Relaxed structures from a DFT study of SiH3Cl adsorbed on Mo(321)

They can include metastable forms and reference structures, such as a clean host or a free molecule. Learned potentials proposed many of the starting structures, and made any amorphous part.

A slab (ClH3Mo66Si), relaxed in rev-vdW-DF2 with the first 30 atoms held:
71
Lattice="9.9571 0 0 -1.9914 11.1768 0 0 0 27.5" pbc="T T F"
Mo 0 0 6
Mo 7.966 1.863 6
Mo 5.974 3.726 6
Mo 3.983 5.588 6
Mo 1.991 7.451 6
Mo 0 9.314 6
Mo 2.987 0.532 6.841
Mo 0.996 2.395 6.841
Mo 8.961 4.258 6.841
Mo 6.97 6.121 6.841
Mo 4.978 7.983 6.841
Mo 2.987 9.846 6.841
Mo 5.974 1.065 7.683
Mo 3.983 2.927 7.683
Mo 1.991 4.79 7.683
Mo 0 6.653 7.683
Mo 7.966 8.516 7.683
Mo 5.974 10.379 7.683
Mo 8.961 1.597 8.525
Mo 6.97 3.46 8.525
Mo 4.978 5.322 8.525
Mo 2.987 7.185 8.525
Mo 0.996 9.048 8.525
Mo -0.996 10.911 8.525
Mo 3.983 0.266 9.366
Mo 1.991 2.129 9.366
Mo 0 3.992 9.366
Mo 7.966 5.854 9.366
Mo 5.974 7.717 9.366
Mo 3.983 9.58 9.366
Mo 6.983 0.79 10.192
Mo 4.998 2.656 10.222
Mo 3.002 4.514 10.22
Mo 1.008 6.377 10.216
Mo -0.977 8.254 10.22
Mo 6.995 10.112 10.219
Mo 0.041 1.322 11.056
Mo 7.998 3.171 11.051
Mo 6.012 5.033 11.07
Mo 4.022 6.892 11.067
Mo 2.03 8.753 11.064
Mo 0.039 10.629 11.078
Mo 3.043 1.848 11.901
Mo 1.027 3.706 11.935
Mo -0.986 5.584 11.867
Mo 7.013 7.432 11.9
Mo 5.02 9.283 11.903
Mo 3.025 11.154 11.904
Mo 7.979 0.524 12.732
Mo 5.985 2.393 12.754
Mo 3.991 4.244 12.794
Mo 1.993 6.095 12.764
Mo 0.03 7.95 12.778
Mo 7.995 9.814 12.787
Mo 1.014 1.048 13.543
Mo 8.927 3.033 13.531
Mo 6.952 4.845 13.487
Mo 4.944 6.683 13.483
Mo 2.957 8.522 13.479
Mo 1.007 10.373 13.485
Mo 3.993 1.582 14.229
Mo 7.98 7.141 14.24
Mo 5.951 9.021 14.215
Mo 3.991 10.899 14.222
Mo 2.024 3.423 14.286
Mo -0.01 5.364 14.342
Si 8.875 0.88 15.038
H 0.601 0.928 15.337
H 8.607 2.535 15.315
Cl 1.211 4.583 16.314
H 8.591 0.489 16.459

A slab (ClH3Mo66Si), relaxed in rev-vdW-DF2 with the first 30 atoms held:
71
Lattice="9.9571 0 0 -1.9914 11.1768 0 0 0 27.5" pbc="T T F"
Mo 0 0 6
Mo 7.966 1.863 6
Mo 5.974 3.726 6
Mo 3.983 5.588 6
Mo 1.991 7.451 6
Mo 0 9.314 6
Mo 2.987 0.532 6.841
Mo 0.996 2.395 6.841
Mo 8.961 4.258 6.841
Mo 6.97 6.121 6.841
Mo 4.978 7.983 6.841
Mo 2.987 9.846 6.841
Mo 5.974 1.065 7.683
Mo 3.983 2.927 7.683
Mo 1.991 4.79 7.683
Mo 0 6.653 7.683
Mo 7.966 8.516 7.683
Mo 5.974 10.379 7.683
Mo 8.961 1.597 8.525
Mo 6.97 3.46 8.525
Mo 4.978 5.322 8.525
Mo 2.987 7.185 8.525
Mo 0.996 9.048 8.525
Mo -0.996 10.911 8.525
Mo 3.983 0.266 9.366
Mo 1.991 2.129 9.366
Mo 0 3.992 9.366
Mo 7.966 5.854 9.366
Mo 5.974 7.717 9.366
Mo 3.983 9.58 9.366
Mo 6.995 0.792 10.227
Mo 4.999 2.651 10.222
Mo 3.007 4.514 10.209
Mo 1.017 6.38 10.21
Mo -0.969 8.244 10.215
Mo 6.997 10.107 10.221
Mo 7.99 3.172 11.039
Mo 0.038 1.314 11.077
Mo 6.02 5.03 11.073
Mo 4.021 6.895 11.071
Mo 2.033 8.756 11.065
Mo 0.042 10.634 11.076
Mo 3.022 1.863 11.938
Mo 1.033 3.707 11.867
Mo -0.956 5.568 11.904
Mo 7.018 7.425 11.902
Mo 5.014 9.284 11.9
Mo 3.019 11.153 11.911
Mo 7.978 0.511 12.742
Mo 5.995 2.379 12.77
Mo 4.054 4.264 12.759
Mo 2.019 6.081 12.767
Mo 0.033 7.965 12.772
Mo 7.985 9.83 12.753
Mo 0.991 1.027 13.541
Mo 8.961 2.96 13.525
Mo 6.957 4.842 13.492
Mo 4.957 6.683 13.494
Mo 2.956 8.528 13.486
Mo 0.994 10.376 13.475
Mo 3.988 1.607 14.239
Mo -0.016 5.347 14.246
Mo 7.971 7.154 14.238
Mo 5.95 9.01 14.214
Mo 3.978 10.878 14.215
Mo 2.016 3.489 14.284
H 8.489 2.409 15.213
Si 0.147 2.687 15.759
Cl 0.47 0.387 15.997
H 1.88 2.829 15.994
H -0.231 2.933 17.181

A slab (ClH3Mo66Si), relaxed in rev-vdW-DF2 with the first 30 atoms held:
71
Lattice="9.9571 0 0 -1.9914 11.1768 0 0 0 27.5" pbc="T T F"
Mo 0 0 6
Mo 7.966 1.863 6
Mo 5.974 3.726 6
Mo 3.983 5.588 6
Mo 1.991 7.451 6
Mo 0 9.314 6
Mo 2.987 0.532 6.841
Mo 0.996 2.395 6.841
Mo 8.961 4.258 6.841
Mo 6.97 6.121 6.841
Mo 4.978 7.983 6.841
Mo 2.987 9.846 6.841
Mo 5.974 1.065 7.683
Mo 3.983 2.927 7.683
Mo 1.991 4.79 7.683
Mo 0 6.653 7.683
Mo 7.966 8.516 7.683
Mo 5.974 10.379 7.683
Mo 8.961 1.597 8.525
Mo 6.97 3.46 8.525
Mo 4.978 5.322 8.525
Mo 2.987 7.185 8.525
Mo 0.996 9.048 8.525
Mo -0.996 10.911 8.525
Mo 3.983 0.266 9.366
Mo 1.991 2.129 9.366
Mo 0 3.992 9.366
Mo 7.966 5.854 9.366
Mo 5.974 7.717 9.366
Mo 3.983 9.58 9.366
Mo 6.992 0.793 10.214
Mo 5.001 2.659 10.218
Mo 3.006 4.518 10.226
Mo 1.01 6.383 10.227
Mo -0.983 8.246 10.211
Mo 6.992 10.11 10.214
Mo 2.012 8.763 11.025
Mo 0.044 1.319 11.068
Mo 8.007 3.172 11.063
Mo 5.999 5.04 11.079
Mo 4.011 6.892 11.063
Mo 0.044 10.622 11.072
Mo 3.03 1.845 11.901
Mo 1.023 3.712 11.919
Mo -0.992 5.583 11.864
Mo 7.011 7.447 11.908
Mo 5.02 9.289 11.883
Mo 3.021 11.152 11.91
Mo 8.035 9.866 12.743
Mo 7.984 0.499 12.773
Mo 6.004 2.355 12.774
Mo 3.996 4.219 12.795
Mo 1.986 6.072 12.755
Mo 0 7.941 12.784
Mo 0.978 1.107 13.493
Mo 8.936 2.971 13.463
Mo 6.977 4.801 13.472
Mo 2.931 8.512 13.481
Mo 0.989 10.438 13.503
Mo 4.966 6.595 13.578
Mo 7.958 7.151 14.234
Mo 5.968 9.069 14.205
Mo 3.991 1.552 14.257
Mo 1.999 3.384 14.283
Mo -0.023 5.31 14.31
H 1.149 8.658 14.295
Mo 3.96 10.864 14.264
H 4.536 6.271 15.345
Si 4.185 7.933 15.606
Cl 1.196 4.56 16.298
H 3.738 7.704 17.019

A slab (ClH3Mo66Si), relaxed in rev-vdW-DF2 with the first 30 atoms held:
71
Lattice="9.9571 0 0 -1.9914 11.1768 0 0 0 27.5" pbc="T T F"
Mo 0 0 6
Mo 7.966 1.863 6
Mo 5.974 3.726 6
Mo 3.983 5.588 6
Mo 1.991 7.451 6
Mo 0 9.314 6
Mo 2.987 0.532 6.841
Mo 0.996 2.395 6.841
Mo 8.961 4.258 6.841
Mo 6.97 6.121 6.841
Mo 4.978 7.983 6.841
Mo 2.987 9.846 6.841
Mo 5.974 1.065 7.683
Mo 3.983 2.927 7.683
Mo 1.991 4.79 7.683
Mo 0 6.653 7.683
Mo 7.966 8.516 7.683
Mo 5.974 10.379 7.683
Mo 8.961 1.597 8.525
Mo 6.97 3.46 8.525
Mo 4.978 5.322 8.525
Mo 2.987 7.185 8.525
Mo 0.996 9.048 8.525
Mo -0.996 10.911 8.525
Mo 3.983 0.266 9.366
Mo 1.991 2.129 9.366
Mo 0 3.992 9.366
Mo 7.966 5.854 9.366
Mo 5.974 7.717 9.366
Mo 3.983 9.58 9.366
Mo 6.992 0.798 10.218
Mo 5 2.662 10.223
Mo 3.009 4.515 10.228
Mo 1.011 6.378 10.218
Mo -0.975 8.254 10.208
Mo 6.99 10.114 10.213
Mo 2.014 8.761 11.024
Mo 0.044 1.319 11.07
Mo 8.005 3.174 11.071
Mo 6.004 5.037 11.08
Mo 4.021 6.899 11.073
Mo 0.043 10.625 11.066
Mo 3.035 1.845 11.909
Mo 1.028 3.721 11.923
Mo -0.992 5.592 11.854
Mo 7.002 7.436 11.903
Mo 5.021 9.303 11.874
Mo 3.023 11.147 11.899
Mo 1.979 6.102 12.737
Mo 0.007 7.946 12.748
Mo 8.032 9.847 12.741
Mo 7.99 0.503 12.783
Mo 6 2.339 12.779
Mo 3.98 4.239 12.825
Mo 0.982 1.106 13.487
Mo 8.933 2.964 13.463
Mo 6.968 4.788 13.484
Mo 2.946 8.525 13.493
Mo 0.982 10.425 13.475
Mo 4.97 6.691 13.579
Mo 7.96 7.174 14.228
Mo 5.971 9.042 14.219
Mo 3.987 1.53 14.256
Mo 1.988 3.387 14.285
H 5.134 4.919 14.337
Mo -0.049 5.347 14.289
Mo 3.973 10.873 14.276
H 2.479 8.371 15.284
Si 4.119 8.197 15.677
Cl 1.168 4.58 16.278
H 3.8 7.863 17.105
